Relaxed surfaces of MoSc23Se24S24 (P1)

Miller indices refer to the conventional cell with roughly a = 11.7 Å, b = 10.3 Å, c = 13.9 Å, alpha = 70.3°, beta = 77.3°, gamma = 87.7°. A slab's termination, or an adsorbate's site, needn't be the most stable one. Unless it was free, the lattice is the bulk crystal's, which may come from another functional.

A (011) slab (2 Mo, 48 S, 46 Sc and 48 Se atoms, net moment 6 μB), relaxed in r2SCAN with the first 72 atoms held:
144
Lattice="11.6346 0 0 2.6044 14.1443 0 0 0 31.8942" pbc="T T F"
S 2.804 1.173 12.272
S 6.705 1.169 12.262
S 10.585 1.185 12.27
S 4.144 8.198 12.274
S 8.031 8.199 12.276
S 11.902 8.161 12.252
Se 2.081 5.203 12.704
Se 5.949 5.199 12.704
Se 9.822 5.203 12.702
Se 7.23 12.317 12.734
Se 3.235 12.383 12.89
Se 11.209 12.367 12.855
Sc 0.91 2.69 12.964
Sc 4.781 2.65 12.964
Sc 8.645 2.682 12.962
Sc 2.204 9.665 12.991
Sc 6.125 9.691 12.967
Sc 10.024 9.691 13.005
Mo 13.135 13.86 14.28
Sc 7.949 6.544 14.351
Sc 11.831 6.536 14.352
Sc 4.085 6.55 14.352
Sc 5.327 13.649 14.353
Sc 9.238 13.663 14.354
Se 2.906 4 14.603
Se 6.771 4.002 14.608
Se 10.658 4.012 14.603
Se 11.904 10.879 14.594
Se 4.231 11.02 14.575
Se 8.083 11.061 14.581
S 4.702 0.999 15.049
S 8.598 1.063 15.05
S 0.797 1.06 15.062
S 2.159 8.018 15.059
S 6.039 8.04 15.055
S 9.91 8.004 15.061
S 13.385 13.151 16.833
S 5.624 13.164 16.943
S 9.524 13.165 16.935
S 4.333 6.088 16.982
S 8.204 6.085 16.989
S 12.095 6.083 16.985
Se 2.264 3.076 17.426
Se 6.144 3.087 17.426
Se 10.027 3.11 17.433
Se 3.61 10.115 17.39
Se 7.463 10.149 17.397
Se 11.349 10.113 17.398
Sc 5 0.507 17.649
Sc 8.901 0.503 17.622
Sc 1.103 0.496 17.654
Sc 2.42 7.575 17.691
Sc 6.293 7.586 17.679
Sc 10.176 7.562 17.688
Sc 13.316 11.47 18.947
Sc 5.564 11.49 19.024
Sc 9.452 11.492 19.017
Sc 4.265 4.422 19.061
Sc 8.147 4.435 19.068
Sc 12.021 4.428 19.057
Se 3.117 1.836 19.282
Se 7.008 1.84 19.272
Se 10.86 1.825 19.269
Se 4.414 8.935 19.311
Se 8.287 8.938 19.294
Se 12.17 8.931 19.322
S 3.621 12.971 19.704
S 7.534 12.977 19.719
S 11.433 12.969 19.696
S 2.36 5.92 19.775
S 6.225 5.924 19.767
S 10.123 5.935 19.786
S 10.367 3.424 7.525
S 2.613 3.411 7.557
S 6.492 3.415 7.556
S 3.935 10.481 7.593
S 7.819 10.486 7.604
S 11.689 10.483 7.594
Se 0.361 0.163 7.795
Se 4.232 0.197 7.833
Se 8.124 0.203 7.84
Se 1.64 7.269 7.829
Se 5.504 7.255 7.813
Se 9.392 7.281 7.825
Sc 4.552 4.677 8.468
Sc 8.428 4.683 8.461
Sc 12.308 4.675 8.463
Sc 5.872 11.749 8.499
Sc 9.758 11.747 8.513
Sc 13.629 11.74 8.503
Sc 2.615 1.669 9.538
Sc 6.495 1.669 9.536
Sc 10.359 1.654 9.452
Sc 3.942 8.72 9.564
Sc 7.837 8.739 9.586
Sc 11.702 8.73 9.573
Se 2.55 6.299 9.822
Se 6.433 6.321 9.813
Se 10.305 6.308 9.814
Se 3.849 13.402 9.828
Se 7.738 13.388 9.84
Se 11.622 13.384 9.848
S 0.635 3.073 10.366
S 4.542 3.088 10.383
S 8.438 3.08 10.364
S 1.999 10.158 10.424
S 5.863 10.156 10.41
S 9.764 10.176 10.438
S 8.391 3.944 21.62
S 4.506 3.983 21.634
S 12.271 3.992 21.641
S 5.809 11.062 21.609
S 9.7 11.059 21.602
S 13.599 11.078 21.583
Se 6.508 0.746 22.185
Se 2.623 0.753 22.182
Se 10.383 0.767 22.18
Se 7.808 7.823 22.185
Se 11.701 7.803 22.199
Se 3.879 7.903 22.19
Sc 2.569 5.421 22.509
Sc 6.458 5.381 22.475
Sc 10.284 5.373 22.47
Sc 3.852 12.466 22.484
Sc 7.742 12.466 22.456
Sc 11.641 12.459 22.459
Mo 1.949 9.416 23.349
Sc 0.623 2.387 23.537
Sc 4.497 2.381 23.537
Sc 8.383 2.366 23.55
Sc 5.779 9.477 23.524
Sc 9.702 9.463 23.51
Se 4.82 6.854 24.141
Se 8.707 6.857 24.183
Se 12.703 7.021 24.242
Se 6.136 13.93 24.178
Se 10.027 13.933 24.184
Se 13.881 13.94 24.182
S 6.442 3.639 24.45
S 3.78 10.685 24.399
S 7.748 10.715 24.429
S 11.705 10.679 24.361
S 2.562 3.646 24.457
S 10.317 3.658 24.45

A (011) slab (2 Mo, 48 S, 46 Sc and 48 Se atoms, net moment 6 μB), relaxed in r2SCAN with the first 72 atoms held:
144
Lattice="11.6346 0 0 2.6044 14.1443 0 0 0 31.8168" pbc="T T F"
S 10.378 3.28 12.031
S 2.616 3.293 12.141
S 6.517 3.294 12.133
S 3.93 10.361 12.18
S 7.801 10.358 12.187
S 11.692 10.356 12.184
Se 0.603 0.244 12.588
Se 8.341 0.241 12.597
Se 4.456 0.278 12.595
Se 1.861 7.349 12.624
Se 5.741 7.36 12.624
Se 9.624 7.383 12.631
Sc 4.597 4.78 12.848
Sc 8.498 4.776 12.82
Sc 12.334 4.769 12.853
Sc 9.773 11.835 12.886
Sc 13.651 11.847 12.889
Sc 5.89 11.859 12.877
Sc 10.308 1.598 14.145
Sc 2.557 1.618 14.222
Sc 6.444 1.621 14.215
Sc 3.862 8.695 14.259
Sc 7.744 8.708 14.267
Sc 11.618 8.701 14.256
Se 2.714 6.109 14.48
Se 6.605 6.113 14.47
Se 10.457 6.098 14.467
Se 4.011 13.208 14.509
Se 7.884 13.211 14.493
Se 11.767 13.204 14.52
S 0.614 3.099 14.902
S 4.527 3.105 14.918
S 8.426 3.097 14.894
S 1.957 10.193 14.973
S 5.822 10.197 14.965
S 9.72 10.208 14.984
S 6.705 1.169 16.843
S 11.902 8.161 16.833
S 2.804 1.173 16.852
S 10.585 1.185 16.851
S 4.144 8.198 16.855
S 8.031 8.199 16.856
Se 2.081 5.203 17.284
Se 5.949 5.199 17.285
Se 9.822 5.203 17.282
Se 7.23 12.317 17.315
Se 11.209 12.367 17.436
Sc 0.91 2.69 17.544
Sc 4.781 2.65 17.544
Sc 8.645 2.682 17.542
Sc 6.125 9.691 17.548
Se 3.235 12.383 17.47
Sc 2.204 9.665 17.571
Sc 10.024 9.691 17.586
Sc 7.949 6.544 18.931
Sc 11.831 6.536 18.933
Sc 4.085 6.55 18.933
Sc 5.327 13.649 18.934
Sc 9.238 13.663 18.934
Mo 13.135 13.86 18.86
Se 2.906 4 19.184
Se 6.771 4.002 19.189
Se 10.658 4.012 19.184
Se 11.904 10.879 19.174
Se 4.231 11.02 19.156
Se 8.083 11.061 19.162
S 4.702 0.999 19.629
S 0.797 1.06 19.642
S 8.598 1.063 19.63
S 2.159 8.018 19.64
S 6.039 8.04 19.636
S 9.91 8.004 19.641
S 10.13 5.565 7.387
S 11.523 12.584 7.444
S 2.372 5.546 7.454
S 6.273 5.547 7.462
S 3.741 12.618 7.458
S 7.641 12.603 7.472
Se 3.98 2.319 7.707
Se 5.279 9.365 7.664
Se 9.185 9.388 7.673
Se 13.065 9.379 7.68
Se 8.118 2.505 7.911
Se 11.765 2.457 7.942
Sc 4.314 6.804 8.361
Sc 12.085 6.828 8.354
Sc 8.183 6.859 8.35
Sc 5.693 13.865 8.367
Sc 9.616 13.85 8.396
Sc 13.436 13.853 8.415
Mo 10.101 4.007 9.308
Sc 2.337 3.78 9.434
Sc 11.524 10.836 9.435
Sc 3.769 10.852 9.433
Sc 7.638 10.867 9.425
Sc 6.3 3.86 9.477
Se 4.998 1.391 9.663
Se 2.322 8.458 9.706
Se 6.193 8.477 9.694
Se 10.082 8.46 9.693
Se 8.81 1.183 9.8
Se 1.114 1.272 9.782
S 4.295 5.229 10.278
S 8.224 5.331 10.294
S 11.997 5.265 10.273
S 9.565 12.246 10.285
S 13.44 12.246 10.293
S 5.682 12.273 10.284
S 13.345 13.185 21.367
S 4.31 6.116 21.522
S 8.172 6.115 21.523
S 12.069 6.107 21.523
S 5.588 13.207 21.49
S 9.485 13.212 21.485
Se 3.754 9.942 22.049
Se 2.409 2.882 22.091
Se 6.288 2.91 22.072
Se 10.173 2.912 22.073
Se 11.477 9.942 22.053
Se 7.603 9.972 22.058
Sc 1.012 0.462 22.331
Sc 4.92 0.485 22.343
Sc 8.827 0.478 22.32
Sc 2.356 7.533 22.376
Sc 6.228 7.548 22.373
Sc 10.11 7.522 22.364
Sc 13.341 11.591 23.31
Sc 4.299 4.529 23.437
Sc 8.165 4.529 23.435
Sc 12.05 4.523 23.435
Sc 5.587 11.602 23.396
Sc 9.475 11.607 23.389
Se 3.342 1.944 24.086
Se 7.209 1.928 24.053
Se 11.061 1.912 24.061
Se 4.629 9.02 24.084
Se 8.51 9.017 24.061
Se 12.393 9.022 24.073
S 2.354 5.785 24.347
S 10.111 5.784 24.346
S 3.62 12.857 24.272
S 7.532 12.863 24.305
S 11.433 12.858 24.272
S 6.232 5.793 24.352

A (010) slab (2 Mo, 48 S, 46 Sc and 48 Se atoms, net moment 6 μB), relaxed in r2SCAN with the first 72 atoms held:
144
Lattice="11.6346 0 0 3.0074 13.6189 0 0 0 32.3056" pbc="T T F"
S 0.797 0.119 12.295
S 4.702 0.065 12.328
S 8.598 0.113 12.284
S 2.36 6.888 12.363
S 6.225 6.886 12.355
S 10.123 6.907 12.361
Se 2.264 3.209 12.62
Se 6.144 3.217 12.613
Se 10.027 3.238 12.602
Se 7.633 10.041 12.598
Se 3.638 10.197 12.665
Se 11.612 10.161 12.651
Mo 13.538 12.224 12.655
Sc 9.641 12.133 12.844
Sc 4.265 5.311 12.878
Sc 8.147 5.325 12.875
Sc 12.021 5.313 12.871
Sc 5.73 12.122 12.854
Sc 8.901 1.479 14.535
Sc 1.103 1.497 14.563
Sc 5 1.501 14.552
Sc 2.607 8.296 14.61
Sc 6.528 8.299 14.576
Sc 10.427 8.325 14.603
Se 3.117 3.589 14.82
Se 7.008 3.585 14.81
Se 10.86 3.571 14.818
Se 4.634 10.369 14.826
Se 8.487 10.404 14.801
Se 12.307 10.28 14.936
S 13.789 13.47 14.993
S 4.547 6.739 15.101
S 8.434 6.741 15.102
S 12.305 6.697 15.111
S 9.927 13.55 15.058
S 6.027 13.555 15.064
S 1.017 1.698 17.199
S 4.93 1.713 17.206
S 8.829 1.691 17.194
S 2.562 8.527 17.245
S 6.442 8.54 17.227
S 10.313 8.518 17.255
Se 2.484 4.864 17.476
Se 6.352 4.861 17.48
Se 10.225 4.863 17.475
Se 4.013 11.653 17.489
Se 7.866 11.682 17.471
Se 11.752 11.657 17.497
Sc 10.711 0.089 17.685
Sc 2.96 0.156 17.726
Sc 6.847 0.153 17.72
Sc 4.488 6.976 17.743
Sc 8.352 6.97 17.747
Sc 12.234 6.966 17.753
Sc 1.313 3.222 19.396
Sc 5.184 3.193 19.424
Sc 9.048 3.214 19.401
Sc 6.696 10.019 19.441
Sc 2.823 10.019 19.458
Sc 10.579 10.008 19.464
Se 3.309 5.301 19.682
Se 7.174 5.305 19.685
Se 11.061 5.309 19.674
Se 4.817 12.121 19.694
Se 8.69 12.112 19.68
Se 12.573 12.126 19.705
S 3.207 1.646 19.94
S 7.108 1.636 19.936
S 10.988 1.653 19.93
S 4.736 8.453 19.968
S 8.607 8.456 19.975
S 12.498 8.452 19.974
S 2.385 4.974 7.499
S 6.261 4.968 7.5
S 10.136 4.984 7.505
S 3.811 11.763 7.474
S 7.699 11.774 7.485
S 11.582 11.769 7.469
Se 1.961 1.402 7.569
Se 5.826 1.381 7.592
Se 9.702 1.401 7.561
Se 3.513 8.216 7.617
Se 7.389 8.228 7.613
Se 11.285 8.234 7.63
Sc 5.751 10.428 8.238
Sc 9.631 10.428 8.234
Sc 13.497 10.397 8.224
Sc 4.316 3.627 8.26
Sc 8.196 3.633 8.264
Sc 12.071 3.64 8.253
Sc 3.913 13.387 9.525
Sc 11.642 13.396 9.531
Sc 2.444 6.558 9.592
Sc 6.319 6.559 9.585
Sc 10.201 6.565 9.602
Sc 7.783 13.364 9.572
Se 10.55 1.873 9.748
Se 2.791 1.868 9.766
Se 6.667 1.876 9.777
Se 4.342 8.656 9.814
Se 8.218 8.66 9.817
Se 12.105 8.661 9.839
S 13.587 11.895 10.233
S 4.368 5.06 10.29
S 8.248 5.068 10.293
S 12.128 5.064 10.289
S 5.817 11.879 10.262
S 9.724 11.872 10.259
S 1.192 3.529 21.953
S 5.083 3.494 22.014
S 8.971 3.523 21.964
S 2.765 10.344 22.018
S 10.471 10.344 22.035
S 6.621 10.318 22.05
Mo 10.924 2.036 22.428
Se 6.588 6.728 22.435
Se 8.086 13.544 22.424
Sc 12.456 8.844 22.562
Se 1.025 0.029 22.731
Sc 3.127 1.986 22.739
Sc 7.005 1.991 22.704
Se 2.656 6.695 22.744
Sc 8.517 8.782 22.738
Se 10.596 6.73 22.794
Sc 4.68 8.809 22.778
Se 9.142 0.064 22.903
Sc 1.142 4.72 24.119
Sc 9.149 4.724 24.148
Sc 5.218 4.936 24.051
Sc 6.784 11.742 24.1
Sc 2.674 11.589 24.173
Sc 10.645 11.56 24.219
Se 7.452 6.975 24.645
Se 5.9 0.153 24.654
S 10.965 3.068 24.681
Se 2.25 0.364 24.756
S 7.101 3.468 24.801
S 3.22 3.611 24.801
Se 3.776 7.188 24.781
S 12.502 9.959 24.789
S 4.755 10.453 24.827
S 8.637 10.256 24.866
Se 11.043 6.574 25.132
Se 12.503 13.378 25.239
